Relaxed structures from a DFT study of these cases:
- a 2-atom Pd cluster on bare GaN(10-10)
- a single Pd adatom on bare GaN(10-10)
- a 3-atom Pd cluster on bare GaN(10-10)
- a 4-atom Pd cluster on bare GaN(10-10)
- a 5-atom Pd cluster on bare GaN(10-10)
- a 6-atom Pd cluster on bare GaN(10-10)

They can include metastable forms and reference structures, such as a clean host or a free molecule. Learned potentials proposed many of the starting structures, and made any amorphous part.

A slab (Ga48N48Pd3, net moment 2 μB), relaxed in r2SCAN+rVV10 with the first 48 atoms held:
99
Lattice="10.8451 0 0 -4.9375 9.0948 0 0 0 27.6" pbc="T T F"
N 8.517 0.959 2
N 0.464 2.475 2
N 3.256 3.991 2
N 6.048 5.507 2
N -2.005 7.022 2
N 0.787 8.538 2
Ga 1.319 0.9 2.248
Ga 4.111 2.416 2.248
Ga 6.903 3.932 2.248
Ga -1.15 5.448 2.248
Ga 1.642 6.964 2.248
Ga 4.434 8.479 2.248
Ga 6.825 0.746 2.797
Ga -1.228 2.262 2.797
Ga 1.564 3.778 2.797
Ga 4.356 5.293 2.797
Ga -3.697 6.809 2.797
Ga -0.904 8.325 2.797
N 3.105 0.939 2.882
N 5.898 2.455 2.882
N -2.156 3.97 2.882
N 0.637 5.486 2.882
N 3.429 7.002 2.882
N -4.624 8.518 2.882
N 7.118 0.207 4.729
N -0.935 1.723 4.729
N 1.857 3.238 4.729
N 4.649 4.754 4.729
N -3.404 6.27 4.729
N -0.612 7.786 4.729
Ga -0.011 0.02 4.779
Ga 2.781 1.536 4.779
Ga 5.573 3.052 4.779
Ga -2.48 4.567 4.779
Ga 0.312 6.083 4.779
Ga 3.105 7.599 4.779
N 1.699 0.199 5.649
Ga 8.215 1.514 5.622
N 4.491 1.715 5.649
Ga 0.162 3.03 5.622
N 7.284 3.231 5.649
Ga 2.955 4.546 5.622
N -0.77 4.747 5.649
Ga 5.747 6.062 5.622
N 2.023 6.263 5.649
Ga -2.306 7.578 5.622
N 4.815 7.778 5.649
Ga 0.486 9.093 5.622
Ga 1.396 0.761 7.507
N 8.518 0.96 7.477
Ga 4.187 2.274 7.507
N 0.462 2.475 7.477
Ga 6.978 3.786 7.502
N 3.249 3.987 7.485
Ga -1.069 5.306 7.502
N 6.046 5.501 7.481
Ga 1.72 6.823 7.507
N -1.999 7.021 7.481
Ga 4.509 8.339 7.508
N 0.794 8.542 7.485
Ga 4.331 5.325 8.348
Ga -3.716 6.845 8.339
Ga -0.917 8.364 8.348
Ga 6.825 0.779 8.372
N 3.092 0.967 8.404
Ga -1.24 2.284 8.37
N 5.886 2.481 8.406
Ga 1.536 3.796 8.372
N -2.168 3.994 8.391
N 0.621 5.51 8.405
N 3.412 7.028 8.404
N -4.636 8.54 8.391
N -0.916 1.687 10.211
N 4.652 4.728 10.248
N -3.391 6.247 10.238
N -0.591 7.769 10.248
N 7.141 0.184 10.257
Ga 2.801 1.506 10.338
Ga 5.564 3.012 10.311
N 1.864 3.207 10.256
Ga -2.465 4.541 10.27
Ga 0.351 6.07 10.311
Ga 3.12 7.566 10.338
Ga -4.93 9.082 10.318
Ga 5.36 0.146 10.889
Ga 2.866 4.679 10.889
Ga 5.666 6.203 10.872
Ga -2.381 7.722 10.872
Ga 8.214 1.569 11.037
Ga 0.117 3.061 11.037
N 1.698 0.198 11.125
N 4.493 1.716 11.147
N 7.276 3.233 11.072
N -0.766 4.755 11.073
N 2.022 6.262 11.147
N 4.817 7.779 11.125
Pd 7.867 2.825 13.065
Pd -0.745 4.038 13.065
Pd -1.264 2.331 14.885

A slab (Ga48N48Pd3, net moment 2 μB), relaxed in PBEsol with the first 48 atoms held:
99
Lattice="10.8451 0 0 -4.9375 9.0948 0 0 0 27.6" pbc="T T F"
N 8.517 0.959 2
N 0.464 2.475 2
N 3.256 3.991 2
N 6.048 5.507 2
N -2.005 7.022 2
N 0.787 8.538 2
Ga 1.319 0.9 2.248
Ga 4.111 2.416 2.248
Ga 6.903 3.932 2.248
Ga -1.15 5.448 2.248
Ga 1.642 6.964 2.248
Ga 4.434 8.479 2.248
Ga 6.825 0.746 2.797
Ga -1.228 2.262 2.797
Ga 1.564 3.778 2.797
Ga 4.356 5.293 2.797
Ga -3.697 6.809 2.797
Ga -0.904 8.325 2.797
N 3.105 0.939 2.882
N 5.898 2.455 2.882
N -2.156 3.97 2.882
N 0.637 5.486 2.882
N 3.429 7.002 2.882
N -4.624 8.518 2.882
N 7.118 0.207 4.729
N -0.935 1.723 4.729
N 1.857 3.238 4.729
N 4.649 4.754 4.729
N -3.404 6.27 4.729
N -0.612 7.786 4.729
Ga -0.011 0.02 4.779
Ga 2.781 1.536 4.779
Ga 5.573 3.052 4.779
Ga -2.48 4.567 4.779
Ga 0.312 6.083 4.779
Ga 3.105 7.599 4.779
N 1.699 0.199 5.649
Ga 8.215 1.514 5.622
N 4.491 1.715 5.649
Ga 0.162 3.03 5.622
N 7.284 3.231 5.649
Ga 2.955 4.546 5.622
N -0.77 4.747 5.649
Ga 5.747 6.062 5.622
N 2.023 6.263 5.649
Ga -2.306 7.578 5.622
N 4.815 7.778 5.649
Ga 0.486 9.093 5.622
Ga 1.394 0.767 7.501
N 8.512 0.957 7.463
Ga 4.19 2.273 7.52
N 0.468 2.477 7.463
Ga 6.976 3.783 7.511
N 3.244 3.985 7.495
Ga -1.065 5.306 7.511
N 6.043 5.499 7.485
Ga 1.719 6.819 7.52
N -1.996 7.023 7.485
Ga 4.505 8.344 7.501
N 0.798 8.545 7.495
Ga -1.254 2.31 8.343
Ga 6.833 0.791 8.396
N 3.084 0.953 8.424
N 5.881 2.484 8.427
Ga 1.523 3.796 8.396
N -2.179 4.014 8.394
Ga 4.339 5.31 8.365
N 0.62 5.516 8.427
Ga -3.7 6.816 8.35
N 3.429 7.028 8.424
Ga -0.909 8.349 8.365
N -4.624 8.517 8.391
N -0.923 1.7 10.108
Ga -0.015 0.028 10.235
N 7.144 0.199 10.273
Ga 2.822 1.545 10.321
N 1.849 3.212 10.272
Ga -2.432 4.48 10.334
N 4.669 4.724 10.279
N -3.386 6.237 10.271
Ga 3.075 7.57 10.321
N -0.597 7.752 10.279
Ga 5.629 3 10.373
Ga 0.326 6.009 10.373
Ga 5.365 0.145 10.893
Ga 2.864 4.675 10.892
Ga 5.687 6.172 10.918
Ga -2.366 7.688 10.918
N 1.69 0.206 11.169
Ga 8.265 1.576 11.16
N 4.49 1.713 11.172
Ga 0.084 3.021 11.159
N 7.316 3.203 11.159
N -0.763 4.704 11.159
N 2.025 6.263 11.172
N 4.814 7.79 11.169
Pd 0.801 1.205 12.776
Pd 4.46 9.079 12.776
Pd -1.424 2.625 13.125

A slab (Ga48N48Pd3, net moment 2 μB), relaxed in rev-vdW-DF2 with the first 48 atoms held:
99
Lattice="10.8451 0 0 -4.9375 9.0948 0 0 0 27.6" pbc="T T F"
N 8.517 0.959 2
N 0.464 2.475 2
N 3.256 3.991 2
N 6.048 5.507 2
N -2.005 7.022 2
N 0.787 8.538 2
Ga 1.319 0.9 2.248
Ga 4.111 2.416 2.248
Ga 6.903 3.932 2.248
Ga -1.15 5.448 2.248
Ga 1.642 6.964 2.248
Ga 4.434 8.479 2.248
Ga 6.825 0.746 2.797
Ga -1.228 2.262 2.797
Ga 1.564 3.778 2.797
Ga 4.356 5.293 2.797
Ga -3.697 6.809 2.797
Ga -0.904 8.325 2.797
N 3.105 0.939 2.882
N 5.898 2.455 2.882
N -2.156 3.97 2.882
N 0.637 5.486 2.882
N 3.429 7.002 2.882
N -4.624 8.518 2.882
N 7.118 0.207 4.729
N -0.935 1.723 4.729
N 1.857 3.238 4.729
N 4.649 4.754 4.729
N -3.404 6.27 4.729
N -0.612 7.786 4.729
Ga -0.011 0.02 4.779
Ga 2.781 1.536 4.779
Ga 5.573 3.052 4.779
Ga -2.48 4.567 4.779
Ga 0.312 6.083 4.779
Ga 3.105 7.599 4.779
N 1.699 0.199 5.649
Ga 8.215 1.514 5.622
N 4.491 1.715 5.649
Ga 0.162 3.03 5.622
N 7.284 3.231 5.649
Ga 2.955 4.546 5.622
N -0.77 4.747 5.649
Ga 5.747 6.062 5.622
N 2.023 6.263 5.649
Ga -2.306 7.578 5.622
N 4.815 7.778 5.649
Ga 0.486 9.093 5.622
Ga 1.397 0.765 7.518
N 8.512 0.958 7.48
Ga 4.191 2.271 7.537
N 0.467 2.478 7.48
Ga 6.978 3.779 7.53
N 3.244 3.986 7.51
Ga -1.062 5.302 7.53
N 6.043 5.5 7.499
Ga 1.72 6.817 7.537
N -1.996 7.023 7.499
Ga 4.505 8.341 7.518
N 0.798 8.546 7.51
Ga 6.833 0.786 8.43
Ga -1.25 2.303 8.383
Ga 1.526 3.793 8.43
N -2.178 4.013 8.432
Ga 4.341 5.307 8.399
Ga -3.698 6.813 8.382
Ga -0.907 8.345 8.399
N -4.625 8.518 8.422
N 3.084 0.954 8.46
N 5.88 2.485 8.465
N 0.621 5.518 8.464
N 3.428 7.028 8.46
N -0.924 1.701 10.168
Ga -0.013 0.023 10.277
N 7.145 0.2 10.321
N 1.848 3.212 10.32
N 4.667 4.725 10.325
N -3.386 6.237 10.315
N -0.596 7.755 10.325
Ga 2.823 1.54 10.37
Ga 5.626 2.998 10.426
Ga -2.432 4.48 10.383
Ga 0.328 6.01 10.426
Ga 3.079 7.567 10.37
Ga 5.369 0.139 10.983
Ga 2.867 4.668 10.983
Ga 5.694 6.159 11.007
Ga -2.359 7.674 11.006
N 1.686 0.203 11.233
Ga 8.264 1.574 11.237
Ga 0.087 3.022 11.235
N 7.311 3.21 11.232
N -0.767 4.712 11.231
N 4.819 7.792 11.234
N 4.485 1.716 11.251
N 2.026 6.269 11.251
Pd 0.825 1.21 12.883
Pd 4.444 9.063 12.884
Pd -1.432 2.641 13.234

A slab (Ga48N48Pd3, net moment 2 μB), relaxed in PBEsol with the first 48 atoms held:
99
Lattice="10.8451 0 0 -4.9375 9.0948 0 0 0 27.6" pbc="T T F"
N 8.517 0.959 2
N 0.464 2.475 2
N 3.256 3.991 2
N 6.048 5.507 2
N -2.005 7.022 2
N 0.787 8.538 2
Ga 1.319 0.9 2.248
Ga 4.111 2.416 2.248
Ga 6.903 3.932 2.248
Ga -1.15 5.448 2.248
Ga 1.642 6.964 2.248
Ga 4.434 8.479 2.248
Ga 6.825 0.746 2.797
Ga -1.228 2.262 2.797
Ga 1.564 3.778 2.797
Ga 4.356 5.293 2.797
Ga -3.697 6.809 2.797
Ga -0.904 8.325 2.797
N 3.105 0.939 2.882
N 5.898 2.455 2.882
N -2.156 3.97 2.882
N 0.637 5.486 2.882
N 3.429 7.002 2.882
N -4.624 8.518 2.882
N 7.118 0.207 4.729
N -0.935 1.723 4.729
N 1.857 3.238 4.729
N 4.649 4.754 4.729
N -3.404 6.27 4.729
N -0.612 7.786 4.729
Ga -0.011 0.02 4.779
Ga 2.781 1.536 4.779
Ga 5.573 3.052 4.779
Ga -2.48 4.567 4.779
Ga 0.312 6.083 4.779
Ga 3.105 7.599 4.779
N 1.699 0.199 5.649
Ga 8.215 1.514 5.622
N 4.491 1.715 5.649
Ga 0.162 3.03 5.622
N 7.284 3.231 5.649
Ga 2.955 4.546 5.622
N -0.77 4.747 5.649
Ga 5.747 6.062 5.622
N 2.023 6.263 5.649
Ga -2.306 7.578 5.622
N 4.815 7.778 5.649
Ga 0.486 9.093 5.622
Ga 1.396 0.761 7.511
N 8.518 0.961 7.48
Ga 4.188 2.274 7.512
N 0.462 2.475 7.48
Ga 6.978 3.787 7.506
N 3.248 3.987 7.488
Ga -1.07 5.306 7.506
N 6.046 5.502 7.484
Ga 1.719 6.822 7.512
N -2 7.022 7.484
Ga 4.508 8.339 7.511
N 0.795 8.543 7.488
Ga -3.716 6.845 8.348
Ga 6.826 0.779 8.381
N 3.092 0.968 8.412
Ga -1.239 2.283 8.38
N 5.887 2.482 8.416
Ga 1.536 3.795 8.381
N -2.169 3.995 8.403
Ga 4.331 5.325 8.357
N 0.619 5.51 8.416
N 3.411 7.029 8.412
Ga -0.917 8.363 8.357
N -4.637 8.542 8.399
N -0.916 1.686 10.223
N -3.391 6.246 10.248
N 7.142 0.184 10.268
Ga 2.801 1.504 10.348
Ga 5.562 3.01 10.324
N 1.863 3.206 10.267
Ga -2.465 4.541 10.283
N 4.652 4.726 10.259
Ga 0.353 6.071 10.324
Ga 3.12 7.565 10.348
N -0.59 7.768 10.259
Ga -4.93 9.08 10.328
Ga 5.358 0.151 10.895
Ga 2.862 4.684 10.895
Ga 5.664 6.208 10.877
Ga -2.384 7.727 10.877
N 1.695 0.202 11.145
Ga 8.214 1.57 11.053
Ga 0.116 3.062 11.053
N 7.273 3.237 11.098
N -0.769 4.759 11.098
N 4.814 7.783 11.145
N 4.488 1.72 11.169
N 2.021 6.268 11.169
Pd 7.855 2.847 13.069
Pd -0.757 4.059 13.069
Pd -1.296 2.39 14.892

A slab (Ga48N48Pd3, net moment 2 μB), relaxed in rev-vdW-DF2 with the first 48 atoms held:
99
Lattice="10.8451 0 0 -4.9375 9.0948 0 0 0 27.6" pbc="T T F"
N 8.517 0.959 2
N 0.464 2.475 2
N 3.256 3.991 2
N 6.048 5.507 2
N -2.005 7.022 2
N 0.787 8.538 2
Ga 1.319 0.9 2.248
Ga 4.111 2.416 2.248
Ga 6.903 3.932 2.248
Ga -1.15 5.448 2.248
Ga 1.642 6.964 2.248
Ga 4.434 8.479 2.248
Ga 6.825 0.746 2.797
Ga -1.228 2.262 2.797
Ga 1.564 3.778 2.797
Ga 4.356 5.293 2.797
Ga -3.697 6.809 2.797
Ga -0.904 8.325 2.797
N 3.105 0.939 2.882
N 5.898 2.455 2.882
N -2.156 3.97 2.882
N 0.637 5.486 2.882
N 3.429 7.002 2.882
N -4.624 8.518 2.882
N 7.118 0.207 4.729
N -0.935 1.723 4.729
N 1.857 3.238 4.729
N 4.649 4.754 4.729
N -3.404 6.27 4.729
N -0.612 7.786 4.729
Ga -0.011 0.02 4.779
Ga 2.781 1.536 4.779
Ga 5.573 3.052 4.779
Ga -2.48 4.567 4.779
Ga 0.312 6.083 4.779
Ga 3.105 7.599 4.779
N 1.699 0.199 5.649
Ga 8.215 1.514 5.622
N 4.491 1.715 5.649
Ga 0.162 3.03 5.622
N 7.284 3.231 5.649
Ga 2.955 4.546 5.622
N -0.77 4.747 5.649
Ga 5.747 6.062 5.622
N 2.023 6.263 5.649
Ga -2.306 7.578 5.622
N 4.815 7.778 5.649
Ga 0.486 9.093 5.622
Ga 1.398 0.758 7.53
N 8.517 0.962 7.495
Ga 4.189 2.271 7.53
N 0.462 2.476 7.495
Ga 6.98 3.783 7.524
N 3.249 3.988 7.503
Ga -1.067 5.302 7.524
N 6.046 5.503 7.499
Ga 1.722 6.819 7.53
N -2 7.022 7.499
Ga 4.51 8.335 7.53
N 0.793 8.543 7.503
Ga 6.827 0.774 8.414
Ga -1.237 2.278 8.414
Ga 1.54 3.791 8.414
N -2.168 3.994 8.438
Ga 4.334 5.321 8.392
Ga -3.714 6.84 8.382
Ga -0.915 8.358 8.392
N -4.638 8.542 8.437
N 3.092 0.968 8.451
N 5.886 2.482 8.454
N 0.62 5.51 8.454
N 3.411 7.029 8.451
N 7.142 0.183 10.313
N -0.916 1.686 10.272
N 1.864 3.205 10.313
Ga -2.462 4.536 10.332
N 4.652 4.727 10.306
N -3.391 6.245 10.293
N -0.59 7.768 10.306
Ga 2.805 1.501 10.403
Ga 5.566 3.008 10.376
Ga 0.354 6.066 10.376
Ga 3.121 7.56 10.403
Ga -4.927 9.076 10.381
Ga 5.363 0.141 10.985
Ga 2.867 4.674 10.985
Ga 5.67 6.198 10.968
Ga -2.378 7.716 10.968
Ga 8.219 1.56 11.13
Ga 0.123 3.052 11.13
N 1.695 0.203 11.221
N 4.49 1.722 11.247
N 7.276 3.236 11.166
N -0.77 4.756 11.166
N 2.018 6.268 11.247
N 4.814 7.784 11.221
Pd 7.843 2.83 13.17
Pd -0.737 4.06 13.17
Pd -1.241 2.287 14.95

A slab (Ga48N48Pd4), relaxed in r2SCAN+rVV10 with the first 48 atoms held:
100
Lattice="10.8451 0 0 -4.9375 9.0948 0 0 0 27.6" pbc="T T F"
N 8.517 0.959 2
N 0.464 2.475 2
N 3.256 3.991 2
N 6.048 5.507 2
N -2.005 7.022 2
N 0.787 8.538 2
Ga 1.319 0.9 2.248
Ga 4.111 2.416 2.248
Ga 6.903 3.932 2.248
Ga -1.15 5.448 2.248
Ga 1.642 6.964 2.248
Ga 4.434 8.479 2.248
Ga 6.825 0.746 2.797
Ga -1.228 2.262 2.797
Ga 1.564 3.778 2.797
Ga 4.356 5.293 2.797
Ga -3.697 6.809 2.797
Ga -0.904 8.325 2.797
N 3.105 0.939 2.882
N 5.898 2.455 2.882
N -2.156 3.97 2.882
N 0.637 5.486 2.882
N 3.429 7.002 2.882
N -4.624 8.518 2.882
N 7.118 0.207 4.729
N -0.935 1.723 4.729
N 1.857 3.238 4.729
N 4.649 4.754 4.729
N -3.404 6.27 4.729
N -0.612 7.786 4.729
Ga -0.011 0.02 4.779
Ga 2.781 1.536 4.779
Ga 5.573 3.052 4.779
Ga -2.48 4.567 4.779
Ga 0.312 6.083 4.779
Ga 3.105 7.599 4.779
N 1.699 0.199 5.649
Ga 8.215 1.514 5.622
N 4.491 1.715 5.649
Ga 0.162 3.03 5.622
N 7.284 3.231 5.649
Ga 2.955 4.546 5.622
N -0.77 4.747 5.649
Ga 5.747 6.062 5.622
N 2.023 6.263 5.649
Ga -2.306 7.578 5.622
N 4.815 7.778 5.649
Ga 0.486 9.093 5.622
Ga 1.401 0.765 7.503
N 8.52 0.962 7.45
Ga 4.179 2.268 7.51
N 0.465 2.475 7.475
Ga 6.983 3.789 7.508
N 3.241 3.982 7.488
Ga -1.067 5.309 7.517
N 6.053 5.506 7.486
Ga 1.711 6.822 7.504
N -1.987 7.032 7.494
Ga 4.504 8.347 7.488
N 0.78 8.532 7.466
Ga 6.801 0.792 8.335
Ga 4.347 5.296 8.346
N 3.086 0.954 8.432
Ga 9.583 2.309 8.351
N 5.87 2.494 8.391
Ga 1.53 3.794 8.391
N -2.18 4.016 8.414
N 0.63 5.517 8.433
Ga -3.686 6.818 8.356
N 3.433 7.003 8.385
Ga -0.888 8.357 8.411
N 6.217 8.517 8.386
N 7.132 0.181 10.1
N 9.906 1.704 10.147
Ga 10.828 0.027 10.219
Ga 3.087 7.596 10.23
Ga 2.864 1.526 10.341
Ga 5.617 2.965 10.329
N 1.88 3.21 10.274
N 4.667 4.722 10.269
N -3.374 6.246 10.292
N -0.593 7.773 10.307
Ga -2.426 4.477 10.374
Ga 0.284 6.018 10.357
Ga 2.886 4.659 10.918
Ga 5.696 6.161 10.906
Ga -2.356 7.713 10.938
Ga 8.189 1.521 11.06
Ga 0.112 3.019 11.113
N 7.294 3.177 11.141
N 4.816 7.78 11.119
Ga 5.504 0.065 11.19
N 1.668 0.229 11.166
N 4.532 1.677 11.161
N -0.735 4.671 11.164
N 2.026 6.275 11.169
Pd 0.566 1.105 12.744
Pd 4.125 8.952 12.721
Pd 1.806 7.69 12.792
Pd 6.799 1.26 13.095

A slab (Ga48N48Pd4, net moment 2 μB), relaxed in r2SCAN+rVV10 with the first 48 atoms held:
100
Lattice="10.8451 0 0 -4.9375 9.0948 0 0 0 27.6" pbc="T T F"
N 8.517 0.959 2
N 0.464 2.475 2
N 3.256 3.991 2
N 6.048 5.507 2
N -2.005 7.022 2
N 0.787 8.538 2
Ga 1.319 0.9 2.248
Ga 4.111 2.416 2.248
Ga 6.903 3.932 2.248
Ga -1.15 5.448 2.248
Ga 1.642 6.964 2.248
Ga 4.434 8.479 2.248
Ga 6.825 0.746 2.797
Ga -1.228 2.262 2.797
Ga 1.564 3.778 2.797
Ga 4.356 5.293 2.797
Ga -3.697 6.809 2.797
Ga -0.904 8.325 2.797
N 3.105 0.939 2.882
N 5.898 2.455 2.882
N -2.156 3.97 2.882
N 0.637 5.486 2.882
N 3.429 7.002 2.882
N -4.624 8.518 2.882
N 7.118 0.207 4.729
N -0.935 1.723 4.729
N 1.857 3.238 4.729
N 4.649 4.754 4.729
N -3.404 6.27 4.729
N -0.612 7.786 4.729
Ga -0.011 0.02 4.779
Ga 2.781 1.536 4.779
Ga 5.573 3.052 4.779
Ga -2.48 4.567 4.779
Ga 0.312 6.083 4.779
Ga 3.105 7.599 4.779
N 1.699 0.199 5.649
Ga 8.215 1.514 5.622
N 4.491 1.715 5.649
Ga 0.162 3.03 5.622
N 7.284 3.231 5.649
Ga 2.955 4.546 5.622
N -0.77 4.747 5.649
Ga 5.747 6.062 5.622
N 2.023 6.263 5.649
Ga -2.306 7.578 5.622
N 4.815 7.778 5.649
Ga 0.486 9.093 5.622
Ga 1.401 0.762 7.518
N 8.527 0.962 7.458
Ga 4.179 2.268 7.5
N 0.453 2.472 7.496
Ga 6.991 3.795 7.5
N 3.249 3.984 7.483
Ga -1.074 5.299 7.523
N 6.054 5.508 7.484
Ga 1.71 6.826 7.5
N -1.998 7.024 7.489
Ga 4.512 8.346 7.499
N 0.781 8.535 7.461
Ga 6.809 0.79 8.332
Ga 4.344 5.309 8.339
N 3.094 0.975 8.432
Ga 9.575 2.281 8.393
N 5.877 2.495 8.36
Ga 1.547 3.795 8.364
N 8.665 3.997 8.433
N 0.634 5.508 8.42
Ga -3.701 6.832 8.359
N 3.424 7.005 8.383
Ga -0.905 8.367 8.376
N 6.208 8.534 8.408
N 7.14 0.183 10.096
Ga 3.102 7.604 10.24
N -0.606 7.756 10.243
Ga 0.034 0.033 10.303
N 9.902 1.7 10.264
Ga 5.609 2.994 10.254
N 1.882 3.222 10.288
N 4.649 4.736 10.259
Ga 0.286 6.044 10.325
N 7.452 6.229 10.277
Ga 2.841 1.502 10.382
Ga 8.366 4.483 10.388
Ga 0.075 3.151 10.901
Ga 2.872 4.702 10.919
Ga 5.679 6.186 10.902
Ga -2.373 7.716 10.893
Ga 5.469 0.006 11.071
N 4.564 1.69 11.126
N 4.817 7.795 11.125
N 1.707 0.2 11.152
Ga 8.146 1.48 11.177
N 7.257 3.157 11.153
N -0.774 4.735 11.161
N 2 6.311 11.184
Pd 6.127 1.579 12.841
Pd 3.972 8.854 12.789
Pd 1.679 7.764 12.856
Pd 7.345 0.413 14.68

A slab (Ga48N48Pd4, net moment 2 μB), relaxed in r2SCAN+rVV10 with the first 48 atoms held:
100
Lattice="10.8451 0 0 -4.9375 9.0948 0 0 0 27.6" pbc="T T F"
N 8.517 0.959 2
N 0.464 2.475 2
N 3.256 3.991 2
N 6.048 5.507 2
N -2.005 7.022 2
N 0.787 8.538 2
Ga 1.319 0.9 2.248
Ga 4.111 2.416 2.248
Ga 6.903 3.932 2.248
Ga -1.15 5.448 2.248
Ga 1.642 6.964 2.248
Ga 4.434 8.479 2.248
Ga 6.825 0.746 2.797
Ga -1.228 2.262 2.797
Ga 1.564 3.778 2.797
Ga 4.356 5.293 2.797
Ga -3.697 6.809 2.797
Ga -0.904 8.325 2.797
N 3.105 0.939 2.882
N 5.898 2.455 2.882
N -2.156 3.97 2.882
N 0.637 5.486 2.882
N 3.429 7.002 2.882
N -4.624 8.518 2.882
N 7.118 0.207 4.729
N -0.935 1.723 4.729
N 1.857 3.238 4.729
N 4.649 4.754 4.729
N -3.404 6.27 4.729
N -0.612 7.786 4.729
Ga -0.011 0.02 4.779
Ga 2.781 1.536 4.779
Ga 5.573 3.052 4.779
Ga -2.48 4.567 4.779
Ga 0.312 6.083 4.779
Ga 3.105 7.599 4.779
N 1.699 0.199 5.649
Ga 8.215 1.514 5.622
N 4.491 1.715 5.649
Ga 0.162 3.03 5.622
N 7.284 3.231 5.649
Ga 2.955 4.546 5.622
N -0.77 4.747 5.649
Ga 5.747 6.062 5.622
N 2.023 6.263 5.649
Ga -2.306 7.578 5.622
N 4.815 7.778 5.649
Ga 0.486 9.093 5.622
Ga 1.395 0.769 7.494
N 8.512 0.956 7.465
Ga 4.187 2.27 7.519
N 0.469 2.477 7.46
Ga 6.97 3.785 7.5
N 3.245 3.985 7.496
Ga -1.068 5.312 7.497
N 6.046 5.504 7.479
Ga 1.72 6.828 7.507
N -1.996 7.024 7.474
Ga 4.507 8.345 7.497
N 0.788 8.545 7.493
Ga -1.244 2.296 8.344
Ga 6.827 0.787 8.385
N 3.074 0.962 8.424
N 5.881 2.484 8.418
Ga 1.528 3.781 8.393
N -2.17 4.003 8.371
Ga 4.344 5.31 8.355
N 0.627 5.506 8.403
Ga -3.694 6.834 8.352
N 3.429 7.026 8.414
Ga -0.931 8.353 8.377
N -4.626 8.528 8.381
N -0.893 1.7 10.118
Ga 0.038 0.007 10.234
N 7.438 6.246 10.214
N -0.605 7.773 10.241
N 7.148 0.197 10.265
Ga 2.81 1.49 10.337
N 1.834 3.195 10.285
Ga 8.341 4.495 10.255
N 4.665 4.724 10.273
Ga 0.365 6.085 10.287
Ga 3.089 7.573 10.306
Ga 5.618 2.995 10.362
Ga 5.362 0.135 10.883
Ga 2.866 4.657 10.886
Ga 5.694 6.173 10.9
Ga 8.274 1.572 11.128
N 7.324 3.19 11.125
N -0.774 4.759 11.065
N 2.037 6.255 11.144
N 1.726 0.117 11.194
N 4.489 1.706 11.159
Ga 0.094 3.001 11.199
Ga -2.281 7.502 11.208
N 4.822 7.795 11.152
Pd 0.848 1.18 12.798
Pd -1.393 5.639 12.754
Pd 4.464 9.091 12.784
Pd -1.439 2.71 13.123

A slab (Ga48N48Pd4, net moment 2 μB), relaxed in r2SCAN+rVV10 with the first 48 atoms held:
100
Lattice="10.8451 0 0 -4.9375 9.0948 0 0 0 27.6" pbc="T T F"
N 8.517 0.959 2
N 0.464 2.475 2
N 3.256 3.991 2
N 6.048 5.507 2
N -2.005 7.022 2
N 0.787 8.538 2
Ga 1.319 0.9 2.248
Ga 4.111 2.416 2.248
Ga 6.903 3.932 2.248
Ga -1.15 5.448 2.248
Ga 1.642 6.964 2.248
Ga 4.434 8.479 2.248
Ga 6.825 0.746 2.797
Ga -1.228 2.262 2.797
Ga 1.564 3.778 2.797
Ga 4.356 5.293 2.797
Ga -3.697 6.809 2.797
Ga -0.904 8.325 2.797
N 3.105 0.939 2.882
N 5.898 2.455 2.882
N -2.156 3.97 2.882
N 0.637 5.486 2.882
N 3.429 7.002 2.882
N -4.624 8.518 2.882
N 7.118 0.207 4.729
N -0.935 1.723 4.729
N 1.857 3.238 4.729
N 4.649 4.754 4.729
N -3.404 6.27 4.729
N -0.612 7.786 4.729
Ga -0.011 0.02 4.779
Ga 2.781 1.536 4.779
Ga 5.573 3.052 4.779
Ga -2.48 4.567 4.779
Ga 0.312 6.083 4.779
Ga 3.105 7.599 4.779
N 1.699 0.199 5.649
Ga 8.215 1.514 5.622
N 4.491 1.715 5.649
Ga 0.162 3.03 5.622
N 7.284 3.231 5.649
Ga 2.955 4.546 5.622
N -0.77 4.747 5.649
Ga 5.747 6.062 5.622
N 2.023 6.263 5.649
Ga -2.306 7.578 5.622
N 4.815 7.778 5.649
Ga 0.486 9.093 5.622
Ga 1.402 0.755 7.518
N 8.521 0.962 7.461
Ga 4.179 2.268 7.502
N 0.461 2.471 7.485
Ga 6.988 3.792 7.503
N 3.253 3.987 7.483
Ga -1.079 5.304 7.518
N 6.058 5.508 7.482
Ga 1.711 6.826 7.498
N -1.995 7.03 7.496
Ga 4.511 8.347 7.499
N 0.779 8.532 7.458
Ga 6.794 0.786 8.331
Ga 4.351 5.311 8.34
N 3.093 0.972 8.425
Ga 9.585 2.288 8.365
N 5.874 2.496 8.371
Ga 1.548 3.797 8.356
N 8.665 3.999 8.433
N 0.629 5.508 8.41
Ga -3.7 6.832 8.362
N 3.428 7.006 8.383
Ga -0.896 8.372 8.397
N 6.204 8.53 8.415
N 7.125 0.177 10.096
N -0.9 1.703 10.228
Ga 3.099 7.602 10.236
Ga 0.041 0.018 10.315
Ga 5.598 2.983 10.279
N 1.886 3.211 10.269
N 4.665 4.745 10.262
Ga 0.277 6.057 10.305
N 7.443 6.239 10.286
N -0.582 7.786 10.27
Ga 2.846 1.488 10.374
Ga 8.362 4.495 10.385
Ga 0.087 3.167 10.886
Ga 2.888 4.67 10.901
Ga 5.663 6.219 10.914
Ga -2.356 7.718 10.897
Ga 8.203 1.485 11.03
N 7.27 3.148 11.14
N 2.007 6.272 11.128
Ga 5.491 0.069 11.19
N 1.71 0.194 11.155
N 4.544 1.699 11.154
N -0.774 4.742 11.153
N 4.786 7.826 11.178
Pd 1.602 7.573 12.788
Pd 6.687 1.748 12.903
Pd 3.776 8.888 12.862
Pd 6.909 0.071 14.733
